Relaxed structures from a DFT study of Tl on In's site at the I2 stacking fault on (0001) in InN (P63mc)

They can include metastable forms and reference structures, such as a clean host or a free molecule. Learned potentials proposed many of the starting structures, and made any amorphous part.

A guest at one site (In95N96Tl), relaxed in r2SCAN:
192
Lattice="10.6427 -6.1446 0 0 12.2892 0 -1.7738 -1.0241 22.9259" pbc="T T T"
N 5.322 -3.072 2.149
N 8.87 -3.072 2.149
N 3.548 0 2.15
N 7.096 0 2.15
N 1.774 3.072 2.15
N 5.322 3.072 2.15
N 8.869 3.072 2.148
N 0.001 6.144 2.149
N 3.548 6.145 2.15
N 7.095 6.144 2.148
N 1.774 9.217 2.149
N 0 0 2.151
In 8.868 -5.12 2.842
In 3.548 -2.049 2.843
In 7.096 -2.049 2.842
In 1.774 1.024 2.842
In 5.322 1.024 2.842
In 8.87 1.025 2.841
In 0 4.097 2.843
In 3.548 4.097 2.842
In 7.096 4.097 2.842
In 1.774 7.169 2.842
In 5.322 7.169 2.841
In 0 10.24 2.842
N 8.867 -5.12 5.009
N 7.096 -2.05 5.008
N 3.548 -2.049 5.01
N 1.773 1.023 5.011
N 5.323 1.024 5.011
N 8.872 1.025 5.008
N 0 4.097 5.01
N 3.548 4.098 5.011
N 7.096 4.097 5.01
N 1.773 7.171 5.008
N 5.323 7.171 5.008
N -0.001 10.239 5.009
In 5.322 -3.071 5.705
In 8.87 -3.073 5.705
In -0.004 -0.002 5.698
In 3.548 -0.001 5.701
In 7.099 -0.002 5.698
In 1.773 3.073 5.701
In 5.323 3.073 5.701
In 8.869 3.071 5.705
In 0.001 6.145 5.705
In 3.548 6.149 5.698
In 7.094 6.145 5.705
In 1.774 9.218 5.705
N 5.322 -3.069 7.872
N 8.872 -3.075 7.872
N -0.008 -0.005 7.863
N 3.548 0.001 7.87
N 7.104 -0.005 7.863
N 1.775 3.072 7.87
N 5.321 3.072 7.87
N 8.867 3.07 7.872
N 0.004 6.144 7.872
N 7.092 6.144 7.872
N 3.548 6.155 7.863
N 1.773 9.22 7.872
In 8.867 -5.123 8.569
In 3.548 -2.047 8.57
In 7.099 -2.049 8.569
In 1.767 1.02 8.551
In 5.329 1.02 8.551
In 8.872 1.022 8.569
In 0.002 4.096 8.57
In 3.548 4.105 8.551
In 7.094 4.096 8.57
In 1.775 7.172 8.569
In 5.321 7.172 8.569
In -0.003 10.24 8.569
N 8.86 -5.124 10.742
N 7.103 -2.055 10.742
N 3.548 -2.049 10.745
N 1.706 0.985 10.716
N 5.39 0.985 10.716
N 8.879 1.02 10.742
N 0 4.097 10.745
N 7.096 4.097 10.745
N 3.548 4.175 10.716
N 1.772 7.179 10.742
N 5.323 7.179 10.742
N -0.008 10.234 10.742
In 7.095 -4.096 11.449
In 8.869 -1.024 11.449
Tl 3.548 2.048 11.442
In 8.87 5.121 11.449
In 0 8.193 11.449
In 3.548 8.192 11.449
In 1.768 -1.041 11.45
In 5.328 -1.041 11.45
In -0.018 2.051 11.45
In 7.113 2.051 11.45
In 1.762 5.134 11.45
In 5.333 5.134 11.451
N 7.095 -4.097 13.624
N 1.773 -1.027 13.624
N 5.321 -1.027 13.624
N 8.867 -1.024 13.623
N -0.003 2.049 13.624
N 7.098 2.049 13.624
N 1.771 5.122 13.624
N 5.324 5.122 13.624
N 8.87 5.121 13.623
N 0 8.192 13.624
N 3.547 8.191 13.623
N 3.547 2.048 13.706
In 5.321 -3.076 14.326
In 8.866 -3.071 14.326
In 0.001 0.001 14.324
In 3.547 -0.014 14.335
In 7.093 0.001 14.324
In 1.762 3.079 14.335
In 5.333 3.079 14.335
In 8.871 3.074 14.326
In -0.003 6.146 14.326
In 3.547 6.142 14.324
In 7.098 6.146 14.326
In 1.774 9.214 14.326
N 5.321 -3.074 16.493
N 8.868 -3.072 16.493
N 0 0 16.492
N 3.547 -0.006 16.502
N 7.095 0 16.492
N 1.768 3.075 16.502
N 5.326 3.075 16.502
N 8.87 3.072 16.493
N -0.001 6.145 16.493
N 3.547 6.144 16.492
N 7.096 6.145 16.493
N 1.773 9.216 16.493
In 7.095 -4.097 17.187
In 1.772 -1.026 17.19
In 5.323 -1.026 17.19
In 8.869 -1.024 17.186
In -0.003 2.047 17.19
In 3.547 2.048 17.18
In 7.098 2.047 17.19
In 1.773 5.123 17.19
In 5.322 5.123 17.19
In 8.869 5.12 17.186
In 0 8.192 17.187
In 3.547 8.192 17.186
N 7.095 -4.097 19.354
N 1.773 -1.025 19.357
N 5.323 -1.025 19.357
N 8.869 -1.024 19.354
N -0.001 2.047 19.357
N 3.547 2.048 19.35
N 7.096 2.047 19.357
N 1.774 5.122 19.357
N 5.321 5.122 19.357
N 8.869 5.12 19.354
N 0 8.193 19.354
N 3.548 8.193 19.354
In 5.321 -3.073 20.048
In 8.869 -3.072 20.048
In -0.001 -0.001 20.05
In 3.548 0.001 20.045
In 7.096 -0.001 20.049
In 1.775 3.072 20.045
In 5.32 3.072 20.045
In 8.869 3.073 20.048
In -0.001 6.145 20.048
In 3.547 6.145 20.049
In 7.096 6.145 20.048
In 1.774 9.216 20.048
N 5.321 -3.073 22.215
N 8.869 -3.072 22.215
N 0 0 22.217
N 3.548 0 22.214
N 7.095 0 22.216
N 1.774 3.072 22.214
N 5.321 3.072 22.213
N 8.869 3.073 22.215
N 0 6.145 22.215
N 3.547 6.145 22.216
N 7.096 6.144 22.215
N 1.774 9.217 22.215
In 7.095 -4.097 22.908
In 1.774 -1.024 22.908
In 5.321 -1.024 22.908
In 8.869 -1.024 22.908
In 0 2.048 22.908
In 3.548 2.048 22.907
In 7.095 2.048 22.907
In 1.774 5.12 22.908
In 5.322 5.12 22.907
In 8.869 5.12 22.909
In 0 8.193 22.908
In 3.548 8.193 22.908

A guest at one site (In95N96Tl), relaxed in r2SCAN:
192
Lattice="10.6427 -6.1446 0 0 12.2892 0 -1.7738 -1.0241 22.9259" pbc="T T T"
N 5.323 -3.073 2.147
N 8.868 -3.072 2.146
N 0 0 2.15
N 3.548 -0.001 2.149
N 7.097 -0.001 2.147
N 1.774 3.073 2.149
N 5.323 3.073 2.145
N 8.868 3.071 2.147
N 0 6.146 2.147
N 3.548 6.146 2.147
N 7.094 6.143 2.147
N 1.774 9.215 2.146
In 8.867 -5.119 2.838
In 3.548 -2.051 2.838
In 7.095 -2.048 2.842
In 1.774 1.024 2.841
In 5.324 1.025 2.838
In 8.869 1.024 2.841
In -0.002 4.097 2.838
In 3.55 4.097 2.838
In 7.096 4.096 2.842
In 1.774 7.168 2.842
In 5.322 7.168 2.841
In 0 10.238 2.838
N 8.865 -5.118 5.004
N 3.548 -2.054 5.004
N 7.094 -2.048 5.01
N 1.774 1.024 5.012
N 5.326 1.027 5.004
N 8.869 1.024 5.008
N -0.004 4.099 5.004
N 3.553 4.099 5.004
N 7.096 4.097 5.01
N 1.774 7.167 5.01
N 5.322 7.168 5.008
N 0.001 10.235 5.004
In 5.322 -3.074 5.704
In 8.869 -3.072 5.703
In -0.005 -0.004 5.688
In 3.554 -0.004 5.688
In 7.096 0 5.704
In 1.774 3.079 5.688
In 5.322 3.072 5.703
In 8.869 3.071 5.704
In 0 6.145 5.704
In 3.549 6.145 5.704
In 7.095 6.145 5.704
In 1.774 9.216 5.703
N -0.064 -0.038 7.847
N 3.614 -0.038 7.848
N 1.775 3.148 7.848
N 5.329 -3.079 7.871
N 8.869 -3.072 7.872
N 7.105 -0.002 7.871
N 5.323 3.073 7.872
N 8.863 3.066 7.871
N 7.087 6.142 7.871
N -0.002 6.153 7.871
N 3.551 6.153 7.871
N 1.775 9.216 7.872
In 8.853 -5.117 8.574
In 3.553 -2.065 8.574
In 7.094 -2.048 8.57
Tl 1.774 1.024 8.577
In 5.339 1.028 8.574
In 8.87 1.024 8.573
In -0.011 4.109 8.574
In 3.56 4.109 8.574
In 7.097 4.097 8.57
In 1.774 7.167 8.57
In 5.322 7.169 8.573
In -0.004 10.224 8.574
N 8.867 -5.118 10.747
N 3.548 -2.051 10.747
N 7.094 -2.047 10.744
N 5.325 1.026 10.747
N 8.87 1.024 10.747
N -0.002 4.098 10.747
N 3.552 4.098 10.747
N 7.098 4.098 10.744
N 1.775 7.166 10.744
N 5.322 7.169 10.747
N 0.001 10.238 10.747
N 1.775 1.024 10.835
In 5.32 -1.023 11.449
In 1.775 5.118 11.449
In 8.872 5.121 11.449
In 7.093 -4.094 11.451
In 1.775 -1.039 11.465
In 8.866 -1.023 11.451
In -0.012 2.056 11.465
In 3.561 2.055 11.465
In 7.099 2.051 11.451
In 5.326 5.122 11.451
In 0.002 8.189 11.451
In 3.548 8.189 11.451
N 7.094 -4.095 13.624
N 1.774 -1.031 13.637
N 5.321 -1.023 13.623
N 8.867 -1.024 13.624
N 7.097 2.05 13.624
N -0.005 2.051 13.637
N 3.554 2.051 13.637
N 1.774 5.119 13.623
N 5.324 5.121 13.624
N 8.871 5.121 13.622
N 0.001 8.191 13.624
N 3.548 8.191 13.624
In 5.32 -3.072 14.324
In 8.864 -3.069 14.33
In 0.001 0 14.327
In 3.548 0 14.327
In 7.094 0.001 14.324
In 1.774 3.072 14.327
In 5.327 3.075 14.33
In 8.872 3.073 14.324
In 0 6.142 14.324
In 3.549 6.142 14.324
In 7.097 6.146 14.324
In 1.774 9.211 14.33
N 5.321 -3.072 16.491
N 8.867 -3.071 16.496
N 0 0 16.494
N 3.548 0 16.494
N 7.095 0 16.491
N 1.774 3.072 16.494
N 5.324 3.073 16.496
N 8.87 3.072 16.491
N 0 6.144 16.491
N 3.548 6.144 16.491
N 7.096 6.145 16.491
N 1.774 9.215 16.496
In 7.094 -4.097 17.186
In 1.774 -1.025 17.185
In 5.322 -1.024 17.185
In 8.869 -1.023 17.186
In 0 2.048 17.185
In 3.549 2.048 17.185
In 7.097 2.048 17.186
In 1.774 5.121 17.185
In 5.323 5.122 17.186
In 8.869 5.12 17.186
In 0 8.192 17.186
In 3.549 8.192 17.186
N 7.095 -4.097 19.353
N 1.774 -1.024 19.353
N 5.322 -1.024 19.353
N 8.869 -1.024 19.353
N 0 2.048 19.353
N 3.548 2.048 19.353
N 7.096 2.048 19.353
N 1.774 5.121 19.353
N 5.322 5.121 19.353
N 8.869 5.12 19.353
N 0 8.193 19.354
N 3.548 8.192 19.353
In 5.321 -3.072 20.045
In 8.869 -3.072 20.045
In 0 0 20.046
In 3.548 0 20.045
In 7.095 0 20.046
In 1.774 3.072 20.045
In 5.322 3.072 20.044
In 8.869 3.072 20.047
In 0 6.144 20.046
In 3.548 6.144 20.046
In 7.096 6.144 20.047
In 1.774 9.217 20.046
N 5.321 -3.072 22.212
N 8.869 -3.072 22.213
N 0 0 22.214
N 3.548 -0.001 22.213
N 7.095 0 22.213
N 1.774 3.072 22.213
N 5.322 3.072 22.211
N 8.869 3.072 22.214
N 0 6.144 22.212
N 3.548 6.144 22.213
N 7.095 6.144 22.214
N 1.774 9.217 22.213
In 7.095 -4.096 22.905
In 1.774 -1.024 22.907
In 5.322 -1.025 22.906
In 8.869 -1.024 22.906
In 0 2.048 22.907
In 3.548 2.048 22.904
In 7.095 2.048 22.906
In 1.774 5.121 22.906
In 5.321 5.12 22.906
In 8.869 5.12 22.907
In 0 8.192 22.905
In 3.548 8.192 22.906

A guest at one site (In95N96Tl), relaxed in r2SCAN:
192
Lattice="10.6427 -6.1446 0 0 12.2892 0 -1.7738 -1.0241 22.9259" pbc="T T T"
N 0.001 0 2.15
N 3.548 0 2.15
N 1.775 3.072 2.15
N 5.323 -3.072 2.152
N 8.87 -3.072 2.152
N 7.096 0 2.151
N 5.322 3.072 2.152
N 8.869 3.072 2.152
N 0.001 6.145 2.152
N 3.548 6.145 2.151
N 7.096 6.144 2.152
N 1.775 9.217 2.152
In 8.87 -5.121 2.844
In 3.549 -2.048 2.844
In 7.096 -2.048 2.845
In 1.775 1.024 2.843
In 5.322 1.024 2.843
In 8.869 1.024 2.845
In 0.001 4.097 2.844
In 3.548 4.097 2.843
In 7.096 4.096 2.845
In 1.775 7.169 2.845
In 5.322 7.169 2.845
In 0.001 10.241 2.844
N 8.87 -5.12 5.011
N 3.549 -2.048 5.011
N 7.096 -2.047 5.012
N 1.775 1.024 5.011
N 5.323 1.023 5.011
N 8.869 1.024 5.012
N 0.001 4.097 5.011
N 3.548 4.097 5.011
N 7.095 4.096 5.013
N 1.775 7.169 5.012
N 5.322 7.168 5.012
N 0.001 10.241 5.011
In 5.324 -3.073 5.704
In 8.87 -3.072 5.704
In 0.001 0 5.704
In 3.549 0 5.704
In 7.096 0 5.707
In 1.775 3.073 5.704
In 5.321 3.071 5.703
In 8.87 3.072 5.704
In 0.001 6.146 5.704
In 3.548 6.144 5.707
In 7.096 6.145 5.704
In 1.775 9.217 5.704
N 5.326 -3.075 7.87
N 8.871 -3.072 7.871
N 0.001 0 7.871
N 3.549 -0.001 7.871
N 7.096 0 7.874
N 1.774 3.073 7.871
N 5.318 3.07 7.87
N 8.869 3.073 7.871
N 0.001 6.149 7.87
N 3.549 6.144 7.874
N 7.096 6.144 7.871
N 1.776 9.217 7.871
In 8.869 -5.12 8.565
In 3.552 -2.05 8.563
In 7.097 -2.049 8.57
In 1.775 1.024 8.565
In 5.321 1.023 8.57
In 8.869 1.026 8.57
In 0.001 4.101 8.563
In 3.547 4.096 8.57
In 7.092 4.094 8.563
In 1.775 7.17 8.57
In 5.323 7.168 8.57
In 0.001 10.24 8.565
N 8.87 -5.121 10.74
N 3.557 -2.054 10.733
N 7.099 -2.05 10.744
N 1.774 1.024 10.74
N 5.319 1.022 10.744
N 8.869 1.027 10.744
N 0.001 4.106 10.733
N 3.545 4.095 10.744
N 7.087 4.091 10.733
N 1.775 7.172 10.744
N 5.325 7.166 10.744
N 0.001 10.241 10.74
In 7.098 -4.098 11.448
In 1.782 -1.029 11.427
In 5.324 -1.027 11.446
In 8.871 -1.021 11.446
In 3.546 2.047 11.448
In 7.092 2.047 11.446
In 0.001 2.056 11.427
In 1.773 5.123 11.446
In 5.32 5.118 11.446
In 8.862 5.116 11.427
In 0.001 8.195 11.448
In 3.551 8.192 11.446
N 7.096 -4.097 13.623
N 1.842 -1.064 13.591
N 5.332 -1.029 13.62
N 8.868 -1.014 13.62
N 3.548 2.047 13.623
N 7.087 2.041 13.62
N 0 2.126 13.591
N 1.776 5.13 13.62
N 5.312 5.116 13.62
N 8.802 5.081 13.591
N 0 8.193 13.623
N 3.556 8.186 13.62
In 5.322 -3.073 14.323
In 8.859 -3.059 14.325
Tl 0.001 0 14.314
In 3.566 0.001 14.325
In 7.096 0 14.323
In 1.785 3.086 14.325
In 5.322 3.072 14.323
In 8.862 3.056 14.325
In 0 6.144 14.323
In 3.548 6.144 14.323
In 7.078 6.146 14.325
In 1.781 9.2 14.325
N 5.323 -3.073 16.492
N 8.868 -3.07 16.492
N 3.551 -0.001 16.492
N 7.096 0 16.492
N 1.775 3.074 16.492
N 5.321 3.071 16.492
N 8.868 3.07 16.492
N 0 6.145 16.492
N 3.548 6.144 16.492
N 7.093 6.144 16.492
N 1.776 9.214 16.492
N 0 0 16.57
In 7.097 -4.097 17.187
In 1.786 -1.031 17.197
In 5.324 -1.026 17.187
In 8.869 -1.022 17.187
In 3.547 2.047 17.187
In 7.093 2.046 17.187
In 0.001 2.061 17.197
In 1.774 5.123 17.187
In 5.32 5.119 17.187
In 8.858 5.113 17.197
In 0.001 8.194 17.187
In 3.55 8.191 17.187
N 7.096 -4.097 19.355
N 1.78 -1.027 19.364
N 5.323 -1.024 19.355
N 8.869 -1.023 19.355
N 3.548 2.048 19.355
N 7.095 2.048 19.355
N 0.001 2.054 19.364
N 1.775 5.121 19.355
N 5.321 5.12 19.355
N 8.864 5.117 19.364
N 0.001 8.193 19.355
N 3.549 8.192 19.355
In 5.322 -3.072 20.049
In 0.001 0 20.042
In 7.096 0 20.049
In 5.322 3.072 20.049
In 0.001 6.145 20.049
In 3.548 6.144 20.049
In 8.868 -3.071 20.052
In 3.551 0.001 20.052
In 1.776 3.074 20.052
In 8.869 3.069 20.052
In 7.093 6.145 20.052
In 1.775 9.214 20.052
N 5.322 -3.072 22.216
N 8.868 -3.072 22.219
N 0.001 0 22.212
N 3.549 0.001 22.219
N 7.096 0 22.216
N 1.776 3.073 22.219
N 5.322 3.072 22.216
N 8.87 3.071 22.219
N 0.001 6.144 22.216
N 3.548 6.145 22.216
N 7.095 6.145 22.219
N 1.775 9.215 22.219
In 3.549 -4.097 22.911
In 7.095 -4.096 22.911
In -1.772 -1.024 22.908
In 1.774 -1.024 22.908
In 5.323 -1.024 22.91
In 0.001 2.047 22.908
In 3.549 2.049 22.911
In 7.095 2.048 22.911
In -1.773 5.121 22.911
In 1.775 5.121 22.91
In 5.322 5.12 22.911
In 0.001 8.192 22.911

A guest at one site (In95N96Tl), relaxed in r2SCAN:
192
Lattice="10.6427 -6.1446 0 0 12.2892 0 -1.7738 -1.0241 22.9259" pbc="T T T"
N 5.322 -3.072 2.149
N 8.869 -3.066 2.142
N 0 0 2.149
N 3.553 -0.002 2.142
N 7.096 0.001 2.147
N 1.774 3.078 2.142
N 5.321 3.073 2.149
N 8.864 3.07 2.142
N 0 6.146 2.149
N 3.548 6.145 2.147
N 7.091 6.142 2.142
N 1.779 9.215 2.142
In 8.864 -5.117 2.825
In 3.548 -2.048 2.842
In 7.095 -2.047 2.842
In 1.78 1.028 2.825
In 5.323 1.024 2.842
In 8.868 1.024 2.842
In 0 4.097 2.842
In 3.548 4.098 2.842
In 7.095 4.097 2.842
In 1.775 7.169 2.842
In 5.321 7.169 2.842
In 0 10.235 2.825
N 8.805 -5.083 4.984
N 3.548 -2.047 5.012
N 7.088 -2.041 5.01
N 5.331 1.028 5.01
N 8.867 1.015 5.01
N 1.839 1.062 4.984
N 0 4.097 5.012
N 3.555 4.103 5.01
N 7.096 4.097 5.012
N 1.776 7.16 5.01
N 5.313 7.172 5.01
N 0 10.167 4.984
In 5.322 -3.072 5.705
In 8.863 -3.056 5.709
Tl 0 0.001 5.711
In 3.564 -0.001 5.709
In 7.096 0.001 5.708
In 1.78 3.088 5.709
In 5.321 3.073 5.705
In 8.859 3.06 5.709
In 0 6.146 5.705
In 3.548 6.145 5.708
In 7.079 6.143 5.709
In 1.784 9.204 5.709
N 5.321 -3.071 7.874
N 8.868 -3.07 7.876
N 3.551 0.002 7.877
N 7.096 0.001 7.876
N 1.776 3.075 7.877
N 5.323 3.074 7.874
N 8.869 3.071 7.877
N 0 6.144 7.874
N 3.548 6.145 7.876
N 7.093 6.146 7.877
N 1.775 9.215 7.877
N 0.001 0.001 7.962
In 8.856 -5.112 8.588
In 3.547 -2.047 8.574
In 7.093 -2.046 8.574
In 1.787 1.032 8.588
In 5.324 1.027 8.574
In 8.87 1.022 8.574
In 0 4.096 8.573
In 3.551 4.098 8.574
In 7.097 4.098 8.574
In 1.774 7.166 8.574
In 5.319 7.171 8.574
In 0.001 10.227 8.588
N 3.547 -2.047 10.747
N 7.094 -2.047 10.747
N 5.323 1.026 10.748
N 8.87 1.023 10.748
N 0 4.096 10.747
N 3.55 4.098 10.748
N 7.097 4.098 10.747
N 1.774 7.167 10.748
N 5.32 7.171 10.748
N 8.864 -5.117 10.76
N 1.78 1.028 10.76
N 0 10.235 10.76
In 5.32 -1.022 11.45
In 7.09 -4.093 11.457
In 1.774 -1.023 11.454
In 8.869 -1.026 11.45
In 0 2.048 11.454
In 7.097 2.049 11.45
In 3.553 2.052 11.457
In 1.774 5.119 11.45
In 5.323 5.123 11.45
In 8.87 5.121 11.454
In 0 8.188 11.457
In 3.546 8.194 11.45
N 7.093 -4.095 13.628
N 1.774 -1.024 13.627
N 5.321 -1.023 13.623
N 8.869 -1.025 13.623
N 0 2.049 13.627
N 3.55 2.05 13.629
N 7.096 2.049 13.623
N 1.774 5.12 13.623
N 5.322 5.122 13.623
N 8.869 5.121 13.627
N 0 8.191 13.628
N 3.546 8.193 13.623
In 5.319 -3.071 14.325
In 8.868 -3.072 14.325
In 0 0 14.325
In 3.547 0.001 14.324
In 7.095 0 14.322
In 1.774 3.072 14.324
In 5.324 3.074 14.325
In 8.869 3.072 14.325
In 0 6.142 14.325
In 3.547 6.145 14.322
In 7.095 6.145 14.325
In 1.773 9.217 14.325
N 5.32 -3.072 16.491
N 8.868 -3.072 16.492
N -0.001 0 16.492
N 3.547 0 16.491
N 7.095 0 16.489
N 1.773 3.073 16.491
N 5.322 3.073 16.492
N 8.869 3.073 16.492
N 0 6.144 16.491
N 3.547 6.145 16.489
N 7.095 6.145 16.492
N 1.773 9.217 16.492
In 7.094 -4.096 17.184
In 1.774 -1.024 17.184
In 5.321 -1.023 17.184
In 8.868 -1.024 17.183
In 0 2.049 17.185
In 3.548 2.049 17.183
In 7.095 2.048 17.185
In 1.774 5.121 17.184
In 5.321 5.121 17.185
In 8.869 5.121 17.185
In 0 8.193 17.184
In 3.547 8.193 17.183
N 8.869 -1.023 19.35
N 3.547 2.049 19.35
N 3.548 8.193 19.35
N 7.095 -4.096 19.351
N 1.774 -1.023 19.352
N 5.321 -1.024 19.351
N 0 2.049 19.352
N 7.095 2.048 19.352
N 1.774 5.121 19.351
N 5.321 5.121 19.352
N 8.869 5.121 19.353
N 0 8.193 19.351
In 5.32 -3.072 20.044
In 8.869 -3.071 20.043
In 0 0 20.045
In 3.548 0.001 20.044
In 7.095 0 20.044
In 1.774 3.073 20.044
In 5.321 3.072 20.043
In 8.869 3.072 20.045
In 0 6.144 20.044
In 3.547 6.145 20.044
In 7.095 6.145 20.045
In 1.774 9.217 20.043
N 5.32 -3.071 22.211
N 8.869 -3.07 22.209
N 0.001 0.001 22.213
N 3.549 0.001 22.211
N 7.095 -0.001 22.211
N 1.775 3.073 22.211
N 5.32 3.072 22.209
N 8.869 3.072 22.213
N 0 6.143 22.211
N 3.546 6.146 22.211
N 7.094 6.145 22.213
N 1.775 9.216 22.209
In 3.548 -4.096 22.907
In 7.095 -4.093 22.902
In 1.776 -1.025 22.902
In 5.321 -1.024 22.906
In 8.869 -1.023 22.907
In 3.547 2.049 22.907
In 7.093 2.047 22.902
In 0 2.052 22.902
In 1.774 5.121 22.906
In 5.319 5.12 22.902
In 8.869 5.121 22.904
In 0.003 8.192 22.902

A guest at one site (In95N96Tl), relaxed in r2SCAN:
192
Lattice="10.6427 -6.1446 0 0 12.2892 0 -1.7738 -1.0241 22.9259" pbc="T T T"
In 1.775 3.088 -0.002
N 5.323 -3.073 2.153
N 8.87 -3.072 2.153
N -0.005 -0.003 2.164
N 3.554 -0.003 2.164
N 7.097 0 2.153
N 1.775 3.079 2.164
N 5.322 3.073 2.153
N 8.869 3.072 2.153
N 0.001 6.146 2.153
N 3.549 6.146 2.153
N 7.095 6.145 2.153
N 1.775 9.217 2.153
In 7.096 -2.048 2.847
In 1.774 1.024 2.84
In 8.87 1.024 2.847
In 7.096 4.097 2.847
In 1.774 7.169 2.847
In 5.322 7.169 2.847
In 8.867 -5.119 2.851
In 3.549 -2.051 2.851
In 5.325 1.025 2.851
In -0.002 4.099 2.851
In 3.551 4.099 2.851
In 0 10.238 2.851
N 8.868 -5.12 5.017
N 3.548 -2.05 5.017
N 7.095 -2.048 5.014
N 1.774 1.024 5.011
N 5.323 1.025 5.017
N 8.869 1.024 5.014
N -0.001 4.097 5.017
N 3.549 4.097 5.017
N 7.096 4.097 5.014
N 1.774 7.169 5.014
N 5.322 7.169 5.014
N 0 10.24 5.017
In 5.322 -3.073 5.709
In 8.869 -3.072 5.71
In 0.001 0 5.706
In 3.547 0 5.706
In 7.096 0 5.709
In 1.774 3.071 5.706
In 5.323 3.073 5.71
In 8.869 3.072 5.709
In 0 6.145 5.709
In 3.548 6.145 5.709
In 7.095 6.144 5.709
In 1.774 9.216 5.71
N 5.322 -3.072 7.876
N 8.869 -3.072 7.876
N 0 0 7.874
N 3.547 0 7.873
N 7.096 0 7.875
N 1.774 3.072 7.874
N 5.322 3.073 7.876
N 8.869 3.072 7.876
N 0 6.145 7.876
N 3.548 6.145 7.875
N 7.095 6.144 7.876
N 1.774 9.217 7.876
In 8.869 -5.121 8.571
In 3.548 -2.048 8.571
In 7.095 -2.048 8.572
In 1.774 1.024 8.571
In 5.321 1.024 8.57
In 8.869 1.024 8.572
In 0.001 4.096 8.571
In 3.547 4.096 8.57
In 7.095 4.096 8.573
In 1.774 7.169 8.572
In 5.321 7.169 8.572
In 0 10.242 8.571
N 8.869 -5.121 10.744
N 3.548 -2.048 10.744
N 7.096 -2.048 10.744
N 1.774 1.024 10.744
N 5.321 1.024 10.743
N 8.869 1.025 10.744
N 0 4.096 10.744
N 3.547 4.097 10.743
N 7.095 4.097 10.745
N 1.774 7.169 10.744
N 5.321 7.168 10.744
N 0 10.241 10.744
In 7.095 -4.096 11.445
In 1.774 -1.024 11.447
In 5.322 -1.024 11.446
In 8.869 -1.023 11.446
In 0 2.048 11.447
In 3.548 2.049 11.444
In 7.094 2.048 11.446
In 1.774 5.121 11.446
In 5.32 5.12 11.446
In 8.869 5.121 11.448
In 0 8.193 11.445
In 3.548 8.193 11.446
N 7.094 -4.095 13.617
N 1.775 -1.024 13.621
N 5.323 -1.025 13.619
N 8.869 -1.022 13.619
N 0 2.049 13.621
N 3.549 2.049 13.617
N 7.094 2.048 13.619
N 1.774 5.122 13.619
N 5.32 5.12 13.619
N 8.868 5.12 13.621
N 0 8.191 13.617
N 3.549 8.192 13.619
In 5.321 -3.072 14.321
In 8.867 -3.071 14.316
In 0 0 14.318
In 3.55 0.002 14.316
In 7.095 0 14.32
In 1.777 3.074 14.316
In 5.322 3.073 14.321
In 8.869 3.07 14.316
In 0 6.144 14.321
In 3.548 6.145 14.32
In 7.093 6.146 14.316
In 1.774 9.214 14.316
N 5.321 -3.071 16.488
N 8.865 -3.069 16.482
N 0.001 0 16.489
N 3.553 0.003 16.482
N 7.096 0 16.487
N 1.779 3.075 16.482
N 5.323 3.073 16.488
N 8.87 3.067 16.482
N 0.001 6.144 16.488
N 3.548 6.145 16.487
N 7.091 6.148 16.482
N 1.774 9.212 16.482
In 7.096 -4.096 17.182
In 1.78 -1.027 17.165
In 5.323 -1.023 17.182
In 8.869 -1.023 17.182
In 3.549 2.049 17.182
In 7.096 2.048 17.182
In 0.001 2.055 17.165
In 1.775 5.122 17.182
In 5.321 5.121 17.182
In 8.864 5.118 17.165
In 0.001 8.193 17.182
In 3.549 8.192 17.182
N 1.84 -1.061 19.324
N 5.332 -1.027 19.349
N 8.868 -1.014 19.35
N 7.089 2.042 19.35
N 0.001 2.124 19.324
N 1.777 5.131 19.349
N 5.313 5.118 19.35
N 8.806 5.084 19.324
N 3.556 8.187 19.35
N 7.096 -4.096 19.351
N 3.549 2.049 19.351
N 0.001 8.193 19.351
In 5.322 -3.071 20.045
In 8.86 -3.059 20.048
Tl 0.002 0.001 20.049
In 3.566 0.003 20.048
In 7.096 0.001 20.047
In 1.785 3.086 20.048
In 5.323 3.073 20.045
In 8.864 3.057 20.048
In 0.001 6.144 20.045
In 3.549 6.145 20.047
In 7.08 6.147 20.048
In 1.781 9.202 20.048
N 5.323 -3.072 22.215
N 8.869 -3.07 22.216
N 3.551 0 22.216
N 7.096 0 22.216
N 1.776 3.075 22.216
N 5.321 3.072 22.215
N 8.868 3.071 22.216
N 0.001 6.146 22.215
N 3.548 6.145 22.216
N 7.093 6.145 22.216
N 1.776 9.215 22.216
N 0.001 0 22.302
In 3.551 -4.097 22.911
In 7.097 -4.096 22.911
In 1.788 -1.031 22.923
In 5.325 -1.025 22.911
In 3.548 2.048 22.911
In 7.094 2.047 22.911
In -1.773 5.124 22.911
In 1.775 5.124 22.911
In 5.32 5.12 22.911
In 8.857 5.113 22.923
In 0.001 8.194 22.911
